Relaxed structures from a DFT study of these cases:
- a 2-atom W cluster on α-cristobalite SiO2(101) with 4.9 Cl per nm²
- a single W adatom on α-cristobalite SiO2(101) with 4.9 Cl per nm²
- a 3-atom W cluster on α-cristobalite SiO2(101) with 4.9 Cl per nm²
- a 4-atom W cluster on α-cristobalite SiO2(101) with 4.9 Cl per nm²
- a 5-atom W cluster on α-cristobalite SiO2(101) with 4.9 Cl per nm²
- a 6-atom W cluster on α-cristobalite SiO2(101) with 4.9 Cl per nm²

They can include metastable forms and reference structures, such as a clean host or a free molecule. Learned potentials proposed many of the starting structures, and made any amorphous part.

A slab (Cl8H8O56Si32W3), relaxed in r2SCAN+rVV10 with the first 40 atoms held:
107
Lattice="12.8567 0 0 -2.0524 12.6918 0 0 0 27.2" pbc="T T F"
H 7.08 2.814 2
H 3.353 5.987 2
H -0.375 9.16 2
H 8.755 12.333 2
H 1.73 0.184 2.474
H 10.859 3.357 2.474
H 7.132 6.53 2.474
H 3.405 9.703 2.474
O 5.86 1.102 3.332
O 2.133 4.275 3.332
O 11.262 7.448 3.332
O 7.535 10.621 3.332
Si 6.589 2.542 3.355
Si 2.862 5.715 3.355
Si -0.866 8.888 3.355
Si 8.264 12.061 3.355
Si 2.254 0.294 3.843
O 9.267 0.518 3.774
Si 11.383 3.467 3.843
O 5.539 3.691 3.774
Si 7.656 6.64 3.843
O 1.812 6.864 3.774
Si 3.929 9.813 3.843
O 10.941 10.037 3.774
O 0 2.816 3.898
O 9.129 5.989 3.898
O 5.402 9.162 3.898
O 1.675 12.335 3.898
Si 5.232 0.017 4.345
O 2.383 1.84 4.29
Si 1.505 3.19 4.345
O 11.512 5.013 4.29
Si 10.634 6.363 4.345
O 7.785 8.186 4.29
Si 6.907 9.536 4.345
O 4.058 11.359 4.29
O 7.806 2.578 4.414
O 4.078 5.75 4.414
O 0.351 8.923 4.414
O 9.48 12.096 4.414
Si 9.105 1.719 4.841
Si 5.377 4.892 4.844
Si 1.649 8.065 4.841
Si 10.778 11.238 4.844
O 10.406 2.677 4.866
O 6.681 5.847 4.865
O 2.953 9.02 4.865
O -0.775 12.194 4.865
O 5.258 0.646 5.834
O 1.533 3.816 5.836
O 10.661 6.986 5.837
O 6.937 10.165 5.834
O 8.919 1.106 6.318
O 5.193 4.289 6.328
O 1.447 7.46 6.32
O 10.575 10.647 6.33
Si 4.736 0.404 7.343
Si 1.02 3.585 7.348
Si 6.426 9.923 7.346
O 0.258 2.159 7.396
O 9.406 5.337 7.424
Si 10.161 6.768 7.353
O 5.704 8.481 7.397
O 1.928 11.671 7.38
O 5.37 11.074 7.748
Si 9.547 1.266 7.798
O 3.709 1.579 7.752
Si 5.825 4.462 7.806
O -0.008 4.758 7.759
O 3.583 6.974 7.794
Si 2.113 7.642 7.782
O 9.13 7.939 7.757
O -0.161 10.135 7.813
Si -1.626 10.811 7.799
O 11.025 0.614 7.857
O 7.301 3.8 7.861
O 9.719 2.839 8.155
O 5.986 6.019 8.197
O 2.262 9.204 8.161
O -1.464 12.375 8.191
Si 12.518 0.99 8.323
Si 8.801 4.151 8.319
Si 5.064 7.335 8.329
Si 1.328 10.507 8.319
O 5.971 0.451 8.377
O 2.259 3.636 8.379
O 11.41 6.829 8.371
O 7.67 10.001 8.372
O 8.565 0.517 8.816
Si 3.547 2.773 8.833
O 4.856 3.714 8.846
Si -0.157 5.968 8.828
O 1.157 6.898 8.84
Si 8.953 9.138 8.834
Si 5.204 12.276 8.823
O 10.264 10.075 8.854
Cl 1.273 11.094 10.25
Cl 12.53 1.619 10.284
Cl 8.871 4.679 10.302
Cl 4.985 7.924 10.258
Cl 3.285 2.059 10.694
Cl -0.422 5.257 10.695
Cl 8.681 8.4 10.685
Cl 4.925 11.528 10.672
W 10.306 2.654 11.437
W 9.141 1.231 12.693
W 10.555 2.855 13.652

A slab (Cl8H8O56Si32W3), relaxed in r2SCAN+rVV10 with the first 40 atoms held:
107
Lattice="12.8567 0 0 -2.0524 12.6918 0 0 0 27.2" pbc="T T F"
H 7.08 2.814 2
H 3.353 5.987 2
H -0.375 9.16 2
H 8.755 12.333 2
H 1.73 0.184 2.474
H 10.859 3.357 2.474
H 7.132 6.53 2.474
H 3.405 9.703 2.474
O 5.86 1.102 3.332
O 2.133 4.275 3.332
O 11.262 7.448 3.332
O 7.535 10.621 3.332
Si 6.589 2.542 3.355
Si 2.862 5.715 3.355
Si -0.866 8.888 3.355
Si 8.264 12.061 3.355
Si 2.254 0.294 3.843
O 9.267 0.518 3.774
Si 11.383 3.467 3.843
O 5.539 3.691 3.774
Si 7.656 6.64 3.843
O 1.812 6.864 3.774
Si 3.929 9.813 3.843
O 10.941 10.037 3.774
O 0 2.816 3.898
O 9.129 5.989 3.898
O 5.402 9.162 3.898
O 1.675 12.335 3.898
Si 5.232 0.017 4.345
O 2.383 1.84 4.29
Si 1.505 3.19 4.345
O 11.512 5.013 4.29
Si 10.634 6.363 4.345
O 7.785 8.186 4.29
Si 6.907 9.536 4.345
O 4.058 11.359 4.29
O 7.806 2.578 4.414
O 4.078 5.75 4.414
O 0.351 8.923 4.414
O 9.48 12.096 4.414
Si 9.105 1.721 4.841
Si 5.371 4.889 4.843
Si 1.65 8.065 4.843
Si 10.779 11.238 4.843
O 10.406 2.677 4.867
O 6.678 5.844 4.866
O 2.954 9.021 4.865
O -0.774 12.191 4.865
O 5.257 0.638 5.833
O 1.548 3.846 5.816
O 10.661 6.98 5.84
O 6.951 10.171 5.834
O 8.925 1.124 6.333
O 5.154 4.281 6.322
O 1.459 7.47 6.328
O 10.588 10.637 6.327
Si 4.769 0.474 7.365
O 0.382 2.165 7.406
Si 1.118 3.609 7.355
Si 10.188 6.748 7.364
O 5.747 8.481 7.409
Si 6.483 9.91 7.352
O 9.432 5.324 7.452
O 2.005 11.72 7.503
O 11.105 0.671 7.776
Si 9.624 1.299 7.781
O 3.806 1.674 7.772
O 7.31 3.779 7.752
Si 5.835 4.449 7.769
O 0.04 4.753 7.761
O 3.61 6.987 7.789
Si 2.133 7.646 7.787
O 9.159 7.919 7.783
O -0.106 10.158 7.778
Si -1.582 10.814 7.781
O 5.427 11.052 7.796
O 9.717 2.851 8.21
O 6.024 6.012 8.151
O 2.297 9.21 8.167
O -1.424 12.37 8.169
O 6.098 0.516 8.31
Si 12.595 1.012 8.314
O 2.37 3.713 8.339
Si 8.773 4.149 8.323
Si 5.098 7.317 8.308
Si 1.365 10.513 8.345
O 11.448 6.819 8.368
O 7.732 10.002 8.368
O 8.698 0.497 8.84
Si -0.122 5.953 8.826
Si 9.015 9.135 8.838
O 10.332 10.059 8.848
Si 5.298 12.326 8.761
O 4.911 3.763 8.905
O 1.184 6.903 8.853
Si 3.491 2.705 9.051
Cl 12.521 1.572 10.256
Cl 8.59 4.693 10.274
Cl 5.039 7.868 10.261
Cl 1.239 10.985 10.316
Cl -0.408 5.249 10.694
Cl 8.729 8.446 10.71
Cl 4.957 11.668 10.694
W 5.184 3.442 11.102
W 5.416 1.217 11.414
W 3.246 2.13 11.421
Cl 1.831 1.622 13.182

A slab (Cl8H8O56Si32W3), relaxed in r2SCAN+rVV10 with the first 40 atoms held:
107
Lattice="12.8567 0 0 -2.0524 12.6918 0 0 0 27.2" pbc="T T F"
H 7.08 2.814 2
H 3.353 5.987 2
H -0.375 9.16 2
H 8.755 12.333 2
H 1.73 0.184 2.474
H 10.859 3.357 2.474
H 7.132 6.53 2.474
H 3.405 9.703 2.474
O 5.86 1.102 3.332
O 2.133 4.275 3.332
O 11.262 7.448 3.332
O 7.535 10.621 3.332
Si 6.589 2.542 3.355
Si 2.862 5.715 3.355
Si -0.866 8.888 3.355
Si 8.264 12.061 3.355
Si 2.254 0.294 3.843
O 9.267 0.518 3.774
Si 11.383 3.467 3.843
O 5.539 3.691 3.774
Si 7.656 6.64 3.843
O 1.812 6.864 3.774
Si 3.929 9.813 3.843
O 10.941 10.037 3.774
O 0 2.816 3.898
O 9.129 5.989 3.898
O 5.402 9.162 3.898
O 1.675 12.335 3.898
Si 5.232 0.017 4.345
O 2.383 1.84 4.29
Si 1.505 3.19 4.345
O 11.512 5.013 4.29
Si 10.634 6.363 4.345
O 7.785 8.186 4.29
Si 6.907 9.536 4.345
O 4.058 11.359 4.29
O 7.806 2.578 4.414
O 4.078 5.75 4.414
O 0.351 8.923 4.414
O 9.48 12.096 4.414
Si 9.103 1.719 4.843
Si 5.377 4.892 4.843
Si 1.649 8.065 4.843
Si 10.779 11.237 4.844
O 10.407 2.674 4.866
O 6.679 5.848 4.865
O 2.953 9.02 4.866
O -0.775 12.194 4.865
O 5.263 0.655 5.833
O 1.539 3.811 5.835
O 10.664 6.988 5.84
O 6.932 10.168 5.832
O 8.902 1.112 6.321
O 5.183 4.283 6.323
O 1.442 7.473 6.328
O 10.592 10.626 6.325
Si 4.762 0.371 7.34
Si 1.035 3.545 7.343
Si 6.43 9.898 7.341
O 1.995 11.61 7.329
O 0.3 2.111 7.391
O 9.439 5.28 7.379
Si 10.172 6.716 7.353
O 5.725 8.449 7.38
O 11.037 0.6 7.792
Si 9.565 1.263 7.788
O 3.708 1.503 7.8
O 7.317 3.777 7.809
Si 5.841 4.432 7.792
O -0.018 4.697 7.756
O 3.599 6.958 7.766
Si 2.121 7.602 7.791
O 9.128 7.865 7.801
O -0.14 10.134 7.823
Si -1.616 10.79 7.798
O 5.382 11.041 7.78
O 9.716 2.817 8.2
O 5.987 5.987 8.205
O 2.255 9.155 8.225
O -1.462 12.346 8.191
Si 12.519 0.963 8.324
Si 8.804 4.138 8.326
Si 5.075 7.309 8.315
Si 1.358 10.485 8.291
O 6.003 0.425 8.371
O 2.285 3.611 8.361
O 11.421 6.773 8.377
O 7.683 9.97 8.355
O 8.608 0.497 8.829
Si 3.561 2.742 8.836
O 4.886 3.657 8.828
Si -0.146 5.918 8.808
O 1.199 6.787 8.824
Si 8.963 9.111 8.814
O 10.267 10.038 8.832
Si 5.239 12.262 8.835
Cl 8.766 4.771 10.243
Cl 4.976 7.925 10.235
Cl 1.395 11.28 10.181
Cl 12.445 1.543 10.256
Cl 3.277 2.103 10.723
Cl -0.408 5.069 10.654
Cl 8.597 8.422 10.702
Cl 4.991 11.58 10.712
W -0.011 9.332 11.763
W -0.394 7.175 12.423
W 10.783 8.68 12.479

A slab (Cl8H8O56Si32W3), relaxed in r2SCAN+rVV10 with the first 40 atoms held:
107
Lattice="12.8567 0 0 -2.0524 12.6918 0 0 0 27.2" pbc="T T F"
H 7.08 2.814 2
H 3.353 5.987 2
H -0.375 9.16 2
H 8.755 12.333 2
H 1.73 0.184 2.474
H 10.859 3.357 2.474
H 7.132 6.53 2.474
H 3.405 9.703 2.474
O 5.86 1.102 3.332
O 2.133 4.275 3.332
O 11.262 7.448 3.332
O 7.535 10.621 3.332
Si 6.589 2.542 3.355
Si 2.862 5.715 3.355
Si -0.866 8.888 3.355
Si 8.264 12.061 3.355
Si 2.254 0.294 3.843
O 9.267 0.518 3.774
Si 11.383 3.467 3.843
O 5.539 3.691 3.774
Si 7.656 6.64 3.843
O 1.812 6.864 3.774
Si 3.929 9.813 3.843
O 10.941 10.037 3.774
O 0 2.816 3.898
O 9.129 5.989 3.898
O 5.402 9.162 3.898
O 1.675 12.335 3.898
Si 5.232 0.017 4.345
O 2.383 1.84 4.29
Si 1.505 3.19 4.345
O 11.512 5.013 4.29
Si 10.634 6.363 4.345
O 7.785 8.186 4.29
Si 6.907 9.536 4.345
O 4.058 11.359 4.29
O 7.806 2.578 4.414
O 4.078 5.75 4.414
O 0.351 8.923 4.414
O 9.48 12.096 4.414
Si 9.103 1.719 4.842
Si 5.376 4.891 4.842
Si 1.649 8.066 4.846
Si 10.78 11.238 4.844
O 10.407 2.674 4.866
O 6.68 5.847 4.866
O 2.954 9.02 4.865
O -0.775 12.195 4.865
O 5.259 0.661 5.831
O 1.53 3.812 5.835
O 10.662 6.987 5.839
O 6.94 10.162 5.837
O 8.899 1.109 6.319
O 5.174 4.277 6.317
O 1.449 7.481 6.335
O 10.603 10.625 6.325
Si 4.755 0.362 7.335
Si 1.02 3.546 7.342
Si 10.157 6.704 7.344
Si 6.418 9.883 7.337
O 1.991 11.597 7.301
O 0.288 2.109 7.387
O 9.421 5.268 7.363
O 5.703 8.438 7.351
O 11.029 0.593 7.796
Si 9.556 1.255 7.788
O 3.699 1.489 7.811
O 7.305 3.761 7.8
Si 5.832 4.425 7.785
O -0.033 4.694 7.761
O 3.588 6.955 7.802
Si 2.112 7.605 7.806
O 9.109 7.852 7.787
Si -1.618 10.792 7.803
O 5.375 11.031 7.774
O -0.143 10.137 7.855
O 9.707 2.809 8.201
O 5.984 5.979 8.191
O 2.241 9.156 8.247
O -1.471 12.346 8.198
Si 12.51 0.964 8.325
Si 8.79 4.128 8.312
Si 5.078 7.306 8.315
Si 1.36 10.495 8.295
O 5.995 0.412 8.367
O 2.275 3.605 8.357
O 11.395 6.756 8.378
O 7.652 9.934 8.379
O 8.598 0.487 8.826
Si 3.55 2.739 8.833
O 4.877 3.653 8.822
Si -0.173 5.903 8.833
O 1.183 6.769 8.821
Si 8.951 9.091 8.808
O 10.249 10.031 8.817
Si 5.23 12.249 8.833
Cl 1.441 11.403 10.136
Cl 8.739 4.767 10.23
Cl 5.041 7.935 10.23
Cl 12.437 1.552 10.254
Cl 3.265 2.133 10.734
Cl -0.425 5.079 10.675
Cl 8.699 8.417 10.717
Cl 4.985 11.563 10.708
W -1.242 8.54 11.554
W 0.937 7.582 11.809
W 0.566 9.753 12.091

A slab (Cl8H8O56Si32W3), relaxed in r2SCAN+rVV10 with the first 40 atoms held:
107
Lattice="12.8567 0 0 -2.0524 12.6918 0 0 0 27.2" pbc="T T F"
H 7.08 2.814 2
H 3.353 5.987 2
H -0.375 9.16 2
H 8.755 12.333 2
H 1.73 0.184 2.474
H 10.859 3.357 2.474
H 7.132 6.53 2.474
H 3.405 9.703 2.474
O 5.86 1.102 3.332
O 2.133 4.275 3.332
O 11.262 7.448 3.332
O 7.535 10.621 3.332
Si 6.589 2.542 3.355
Si 2.862 5.715 3.355
Si -0.866 8.888 3.355
Si 8.264 12.061 3.355
Si 2.254 0.294 3.843
O 9.267 0.518 3.774
Si 11.383 3.467 3.843
O 5.539 3.691 3.774
Si 7.656 6.64 3.843
O 1.812 6.864 3.774
Si 3.929 9.813 3.843
O 10.941 10.037 3.774
O 0 2.816 3.898
O 9.129 5.989 3.898
O 5.402 9.162 3.898
O 1.675 12.335 3.898
Si 5.232 0.017 4.345
O 2.383 1.84 4.29
Si 1.505 3.19 4.345
O 11.512 5.013 4.29
Si 10.634 6.363 4.345
O 7.785 8.186 4.29
Si 6.907 9.536 4.345
O 4.058 11.359 4.29
O 7.806 2.578 4.414
O 4.078 5.75 4.414
O 0.351 8.923 4.414
O 9.48 12.096 4.414
Si 9.103 1.718 4.846
Si 5.378 4.893 4.842
Si 1.649 8.065 4.843
Si 10.778 11.237 4.843
O 10.408 2.674 4.867
O 6.68 5.849 4.865
O 2.952 9.022 4.866
O -0.775 12.193 4.866
O 5.244 0.663 5.825
O 1.552 3.812 5.841
O 10.66 6.978 5.842
O 6.932 10.173 5.834
O 8.902 1.117 6.329
O 5.192 4.287 6.322
O 1.453 7.459 6.324
O 10.582 10.622 6.319
Si 4.775 0.357 7.334
O 0.322 2.081 7.342
Si 1.039 3.525 7.345
O 5.741 8.422 7.346
Si 6.452 9.87 7.346
O 9.478 5.236 7.388
Si 10.182 6.691 7.357
O 2.004 11.605 7.357
O 11.066 0.593 7.762
Si 9.582 1.225 7.793
O 3.733 1.484 7.831
O 7.318 3.782 7.81
Si 5.844 4.442 7.794
O -0.004 4.67 7.789
O 3.602 6.946 7.784
Si 2.124 7.598 7.788
O 9.128 7.823 7.814
O -0.128 10.109 7.784
Si -1.605 10.764 7.783
O 5.381 10.973 7.834
O 9.7 2.773 8.249
O 6.003 5.991 8.212
O 2.265 9.15 8.214
O -1.452 12.317 8.195
O 6.058 0.416 8.306
Si 12.545 0.948 8.297
Si 8.809 4.106 8.323
Si 5.086 7.309 8.309
Si 1.355 10.473 8.306
O 2.262 3.557 8.401
O 11.439 6.766 8.367
O 7.711 9.932 8.353
O 8.687 0.374 8.819
Si 3.578 2.737 8.837
O 4.852 3.7 8.812
Si -0.141 5.897 8.838
O 1.183 6.813 8.831
Si 8.984 9.068 8.84
O 10.309 9.984 8.827
Si 5.26 12.246 8.827
Cl 12.486 1.586 10.213
Cl 8.809 4.839 10.24
Cl 5.016 7.967 10.217
Cl 1.289 11.136 10.221
Cl -0.406 5.228 10.717
Cl 8.704 8.434 10.73
Cl 4.859 11.582 10.723
Cl 3.341 2.073 10.767
W 5.688 1.095 11.504
W 7.24 2.749 11.633
W 6.302 1.743 13.532

A slab (Cl8H8O56Si32W3), relaxed in r2SCAN+rVV10 with the first 40 atoms held:
107
Lattice="12.8567 0 0 -2.0524 12.6918 0 0 0 27.2" pbc="T T F"
H 7.08 2.814 2
H 3.353 5.987 2
H -0.375 9.16 2
H 8.755 12.333 2
H 1.73 0.184 2.474
H 10.859 3.357 2.474
H 7.132 6.53 2.474
H 3.405 9.703 2.474
O 5.86 1.102 3.332
O 2.133 4.275 3.332
O 11.262 7.448 3.332
O 7.535 10.621 3.332
Si 6.589 2.542 3.355
Si 2.862 5.715 3.355
Si -0.866 8.888 3.355
Si 8.264 12.061 3.355
Si 2.254 0.294 3.843
O 9.267 0.518 3.774
Si 11.383 3.467 3.843
O 5.539 3.691 3.774
Si 7.656 6.64 3.843
O 1.812 6.864 3.774
Si 3.929 9.813 3.843
O 10.941 10.037 3.774
O 0 2.816 3.898
O 9.129 5.989 3.898
O 5.402 9.162 3.898
O 1.675 12.335 3.898
Si 5.232 0.017 4.345
O 2.383 1.84 4.29
Si 1.505 3.19 4.345
O 11.512 5.013 4.29
Si 10.634 6.363 4.345
O 7.785 8.186 4.29
Si 6.907 9.536 4.345
O 4.058 11.359 4.29
O 7.806 2.578 4.414
O 4.078 5.75 4.414
O 0.351 8.923 4.414
O 9.48 12.096 4.414
Si 9.105 1.721 4.842
Si 5.371 4.889 4.844
Si 1.65 8.065 4.843
Si 10.78 11.239 4.843
O 10.406 2.678 4.867
O 6.678 5.844 4.866
O 2.954 9.021 4.865
O -0.774 12.192 4.865
O 5.255 0.638 5.834
O 1.545 3.849 5.813
O 10.66 6.977 5.841
O 6.955 10.17 5.834
O 8.928 1.125 6.334
O 5.154 4.281 6.321
O 1.46 7.473 6.329
O 10.59 10.639 6.328
Si 4.766 0.484 7.366
O 0.377 2.178 7.411
Si 1.117 3.62 7.353
Si 10.189 6.759 7.367
O 5.744 8.491 7.415
Si 6.483 9.917 7.351
O 9.43 5.339 7.471
O 2 11.731 7.513
O 7.31 3.785 7.748
O 11.105 0.678 7.782
Si 9.624 1.306 7.782
O 3.807 1.687 7.771
Si 5.834 4.454 7.768
O 0.041 4.767 7.755
O 3.61 6.994 7.79
Si 2.134 7.653 7.787
O 9.164 7.937 7.776
O -0.108 10.164 7.786
Si -1.583 10.824 7.782
O 5.429 11.066 7.782
O 6.027 6.019 8.141
O 9.717 2.859 8.207
O 2.297 9.218 8.164
O -1.421 12.381 8.162
O 6.096 0.523 8.311
Si 12.595 1.021 8.316
O 2.371 3.728 8.333
Si 8.77 4.154 8.328
Si 5.099 7.322 8.309
Si 1.364 10.519 8.349
O 11.45 6.834 8.368
O 7.729 10.012 8.37
O 8.695 0.507 8.841
Si -0.121 5.964 8.824
Si 9.015 9.147 8.836
Si 5.298 12.333 8.755
O 4.914 3.774 8.909
O 1.185 6.913 8.855
O 10.328 10.077 8.851
Si 3.485 2.715 9.052
Cl 12.527 1.571 10.261
Cl 8.575 4.678 10.285
Cl 5.043 7.86 10.265
Cl 1.244 10.982 10.324
Cl -0.412 5.253 10.688
Cl 8.731 8.446 10.704
Cl 4.956 11.657 10.682
W 5.192 3.417 11.096
W 5.373 1.179 11.373
W 3.226 2.151 11.416
Cl 1.806 1.72 13.195

A slab (Cl8H8O56Si32W3, net moment 2 μB), relaxed in PBEsol with the first 40 atoms held:
107
Lattice="12.8567 0 0 -2.0524 12.6918 0 0 0 27.2" pbc="T T F"
H 7.08 2.814 2
H 3.353 5.987 2
H -0.375 9.16 2
H 8.755 12.333 2
H 1.73 0.184 2.474
H 10.859 3.357 2.474
H 7.132 6.53 2.474
H 3.405 9.703 2.474
O 5.86 1.102 3.332
O 2.133 4.275 3.332
O 11.262 7.448 3.332
O 7.535 10.621 3.332
Si 6.589 2.542 3.355
Si 2.862 5.715 3.355
Si -0.866 8.888 3.355
Si 8.264 12.061 3.355
Si 2.254 0.294 3.843
O 9.267 0.518 3.774
Si 11.383 3.467 3.843
O 5.539 3.691 3.774
Si 7.656 6.64 3.843
O 1.812 6.864 3.774
Si 3.929 9.813 3.843
O 10.941 10.037 3.774
O 0 2.816 3.898
O 9.129 5.989 3.898
O 5.402 9.162 3.898
O 1.675 12.335 3.898
Si 5.232 0.017 4.345
O 2.383 1.84 4.29
Si 1.505 3.19 4.345
O 11.512 5.013 4.29
Si 10.634 6.363 4.345
O 7.785 8.186 4.29
Si 6.907 9.536 4.345
O 4.058 11.359 4.29
O 7.806 2.578 4.414
O 4.078 5.75 4.414
O 0.351 8.923 4.414
O 9.48 12.096 4.414
Si 9.106 1.718 4.856
O 10.413 2.676 4.882
Si 5.379 4.891 4.856
O 6.686 5.85 4.882
Si 1.652 8.064 4.857
O 2.959 9.022 4.883
Si 10.782 11.237 4.856
O -0.768 12.195 4.882
O 5.26 0.643 5.847
O 1.534 3.808 5.847
O 6.935 10.159 5.847
O 10.662 6.98 5.851
O 8.904 1.117 6.345
O 5.181 4.289 6.346
O 10.591 10.634 6.347
O 1.448 7.477 6.353
Si 4.761 0.375 7.365
O 0.291 2.118 7.427
Si 1.033 3.553 7.367
O 9.432 5.285 7.427
Si 10.17 6.722 7.374
O 5.715 8.452 7.415
Si 6.43 9.9 7.365
O 1.984 11.614 7.385
O 11.037 0.591 7.837
Si 9.564 1.27 7.822
O 3.703 1.518 7.81
O 7.316 3.765 7.842
Si 5.841 4.439 7.823
O -0.022 4.711 7.783
O 3.599 6.946 7.817
Si 2.123 7.608 7.826
O 9.122 7.881 7.81
Si -1.618 10.801 7.829
O 5.378 11.053 7.795
O -0.144 10.122 7.862
O 9.729 2.824 8.248
O 6.005 5.994 8.25
O -1.448 12.357 8.238
O 2.268 9.163 8.274
O 6.002 0.446 8.404
Si 12.518 0.972 8.379
O 2.284 3.629 8.393
Si 8.798 4.141 8.382
O 11.42 6.801 8.406
Si 5.078 7.314 8.372
O 7.676 9.982 8.4
Si 1.351 10.486 8.353
Si -0.151 5.931 8.848
Si 8.964 9.114 8.849
O 8.609 0.506 8.878
Si 3.56 2.747 8.868
O 4.887 3.67 8.876
O 1.2 6.802 8.878
O 10.267 10.053 8.878
Si 5.236 12.266 8.868
Cl 12.45 1.551 10.313
Cl 8.747 4.753 10.307
Cl 4.997 7.922 10.297
Cl 1.366 11.247 10.262
Cl -0.443 5.083 10.697
Cl 8.632 8.405 10.744
Cl 4.974 11.582 10.746
Cl 3.273 2.093 10.754
W -0.033 9.308 11.812
W -0.418 7.149 12.426
W 10.757 8.682 12.502

A slab (Cl8H8O56Si32W3, net moment 2 μB), relaxed in rev-vdW-DF2 with the first 40 atoms held:
107
Lattice="12.8567 0 0 -2.0524 12.6918 0 0 0 27.2" pbc="T T F"
H 7.08 2.814 2
H 3.353 5.987 2
H -0.375 9.16 2
H 8.755 12.333 2
H 1.73 0.184 2.474
H 10.859 3.357 2.474
H 7.132 6.53 2.474
H 3.405 9.703 2.474
O 5.86 1.102 3.332
O 2.133 4.275 3.332
O 11.262 7.448 3.332
O 7.535 10.621 3.332
Si 6.589 2.542 3.355
Si 2.862 5.715 3.355
Si -0.866 8.888 3.355
Si 8.264 12.061 3.355
Si 2.254 0.294 3.843
O 9.267 0.518 3.774
Si 11.383 3.467 3.843
O 5.539 3.691 3.774
Si 7.656 6.64 3.843
O 1.812 6.864 3.774
Si 3.929 9.813 3.843
O 10.941 10.037 3.774
O 0 2.816 3.898
O 9.129 5.989 3.898
O 5.402 9.162 3.898
O 1.675 12.335 3.898
Si 5.232 0.017 4.345
O 2.383 1.84 4.29
Si 1.505 3.19 4.345
O 11.512 5.013 4.29
Si 10.634 6.363 4.345
O 7.785 8.186 4.29
Si 6.907 9.536 4.345
O 4.058 11.359 4.29
O 7.806 2.578 4.414
O 4.078 5.75 4.414
O 0.351 8.923 4.414
O 9.48 12.096 4.414
Si 9.104 1.715 4.861
O 10.415 2.675 4.892
Si 5.377 4.888 4.862
O 6.687 5.849 4.892
Si 1.65 8.061 4.862
O 2.961 9.021 4.893
Si 10.78 11.233 4.863
O -0.767 12.194 4.892
O 5.265 0.668 5.842
O 1.539 3.815 5.848
O 6.931 10.17 5.846
O 10.667 6.993 5.851
O 8.893 1.098 6.346
O 5.171 4.271 6.348
O 10.581 10.611 6.349
O 1.435 7.461 6.355
O 1.978 11.615 7.336
Si 4.748 0.387 7.355
O 0.287 2.117 7.43
Si 1.024 3.56 7.365
O 9.427 5.285 7.412
Si 10.156 6.733 7.371
O 5.714 8.453 7.421
Si 6.421 9.912 7.365
O 11.041 0.561 7.823
Si 9.569 1.252 7.819
O 3.676 1.521 7.809
O 7.321 3.738 7.829
Si 5.846 4.42 7.822
O -0.039 4.725 7.761
O 3.598 6.92 7.806
Si 2.123 7.597 7.825
O 9.097 7.89 7.798
Si -1.613 10.776 7.829
O 5.355 11.06 7.79
O -0.137 10.089 7.851
O 9.753 2.815 8.226
O 6.02 5.982 8.236
O -1.43 12.34 8.22
O 2.291 9.161 8.254
Si 1.364 10.484 8.319
O 5.98 0.453 8.413
Si 12.524 0.95 8.369
O 2.271 3.647 8.403
Si 8.808 4.126 8.364
O 11.399 6.813 8.42
Si 5.08 7.297 8.365
O 7.673 10.01 8.397
Si -0.167 5.931 8.846
O 8.601 0.509 8.883
Si 3.545 2.752 8.875
O 4.887 3.66 8.882
O 1.179 6.82 8.887
Si 8.946 9.117 8.856
O 10.275 10.032 8.891
Si 5.22 12.272 8.873
Cl 1.375 11.274 10.22
Cl 12.437 1.508 10.319
Cl 8.745 4.734 10.301
Cl 4.969 7.89 10.303
Cl -0.439 5.073 10.695
Cl 8.595 8.397 10.739
Cl 3.252 2.095 10.768
Cl 4.967 11.572 10.756
W 0.056 9.357 12.024
W -0.346 7.183 12.601
W 10.834 8.731 12.705
